Relaxed structures: Pt2AgAuGa4

In Pt2AgAuGa4, every Au atom was replaced by Ni or Cu. Each began in the structure of Pt2AgAuGa4, and the atoms and the lattice relaxed within its symmetry.

Pt2AgAuGa4 (Pm), relaxed in PBEsol:
{"group": "Pm", "cell": {"a": 5.841, "b": 3.489, "c": 6.45, "beta": 90.11}, "sites": [["Ag", "1b", 0.9871, 0.5, 0.5605], ["Au", "1b", 0.4879, 0.5, 0.4444], ["Ga", "1a", 0.1675, 0, 0.3028], ["Ga", "1a", 0.6619, 0, 0.6953], ["Ga", "1b", 0.3108, 0.5, 0.8397], ["Ga", "1b", 0.8111, 0.5, 0.1609], ["Pt", "1a", 0.0015, 0, 0.9302], ["Pt", "1a", 0.5028, 0, 0.0663]]}

Pt2NiAgGa4 (Pm), relaxed in HSE06:
{"group": "Pm", "cell": {"a": 5.449, "b": 4.058, "c": 5.61, "beta": 91.14}, "sites": [["Ag", "1b", 0.0431, 0.5, 0.5789], ["Ga", "1a", 0.3653, 0, 0.6163], ["Ga", "1a", 0.8159, 0, 0.3748], ["Ga", "1b", 0.1919, 0.5, 0.1286], ["Ga", "1b", 0.6656, 0.5, 0.8622], ["Ni", "1b", 0.5317, 0.5, 0.4293], ["Pt", "1a", 0.4783, 0, 0.0664], ["Pt", "1a", 0.9776, 0, 0.9435]]}

Pt2CuAgGa4 (Pm), relaxed in r2SCAN:
{"group": "Pm", "cell": {"a": 5.81, "b": 3.436, "c": 6.413, "beta": 90.88}, "sites": [["Ag", "1b", 0.9828, 0.5, 0.557], ["Cu", "1b", 0.4895, 0.5, 0.4392], ["Ga", "1a", 0.1768, 0, 0.3082], ["Ga", "1a", 0.6515, 0, 0.6892], ["Ga", "1b", 0.3144, 0.5, 0.833], ["Ga", "1b", 0.8122, 0.5, 0.1683], ["Pt", "1a", 0.5047, 0, 0.0748], ["Pt", "1a", 0.9987, 0, 0.9304]]}

Pt2CuAgGa4 (Pm), relaxed in HSE06:
{"group": "Pm", "cell": {"a": 5.934, "b": 3.321, "c": 6.538, "beta": 90.84}, "sites": [["Ag", "1b", 0.9841, 0.5, 0.5559], ["Cu", "1b", 0.4901, 0.5, 0.4392], ["Ga", "1a", 0.1771, 0, 0.2987], ["Ga", "1a", 0.6546, 0, 0.6979], ["Ga", "1b", 0.3117, 0.5, 0.8302], ["Ga", "1b", 0.8113, 0.5, 0.1735], ["Pt", "1a", 0.5041, 0, 0.076], ["Pt", "1a", 0.9976, 0, 0.9287]]}

Pt2CuAgGa4 (Pm), held on the lattice of Pt2AgAuGa4, relaxed in PBEsol:
{"group": "Pm", "cell": {"a": 5.84, "b": 3.49, "c": 6.449, "beta": 90.11}, "sites": [["Ag", "1b", 0.9851, 0.5, 0.559], ["Cu", "1b", 0.4896, 0.5, 0.4376], ["Ga", "1a", 0.177, 0, 0.3093], ["Ga", "1a", 0.6543, 0, 0.686], ["Ga", "1b", 0.3117, 0.5, 0.8378], ["Ga", "1b", 0.8099, 0.5, 0.1669], ["Pt", "1a", 0.5051, 0, 0.0722], ["Pt", "1a", 0.9979, 0, 0.9312]]}

Pt2CuAgGa4 (Pm), held on the lattice of Pt2AgAuGa4, relaxed in r2SCAN:
{"group": "Pm", "cell": {"a": 5.859, "b": 3.515, "c": 6.502, "beta": 90.15}, "sites": [["Ag", "1b", 0.9868, 0.5, 0.5561], ["Cu", "1b", 0.4913, 0.5, 0.4417], ["Ga", "1a", 0.1776, 0, 0.3062], ["Ga", "1a", 0.6545, 0, 0.6892], ["Ga", "1b", 0.3109, 0.5, 0.8389], ["Ga", "1b", 0.8081, 0.5, 0.165], ["Pt", "1a", 0.5042, 0, 0.0709], ["Pt", "1a", 0.9972, 0, 0.9321]]}

Pt2CuAgGa4 (Pm), held on the lattice of Pt2AgAuGa4, relaxed in HSE06:
{"group": "Pm", "cell": {"a": 5.951, "b": 3.459, "c": 6.536, "beta": 90.28}, "sites": [["Ag", "1b", 0.9868, 0.5, 0.557], ["Cu", "1b", 0.4922, 0.5, 0.4374], ["Ga", "1a", 0.1738, 0, 0.2998], ["Ga", "1a", 0.6535, 0, 0.6962], ["Ga", "1b", 0.3103, 0.5, 0.8433], ["Ga", "1b", 0.8105, 0.5, 0.1616], ["Pt", "1a", 0.5055, 0, 0.078], ["Pt", "1a", 0.9981, 0, 0.9268]]}
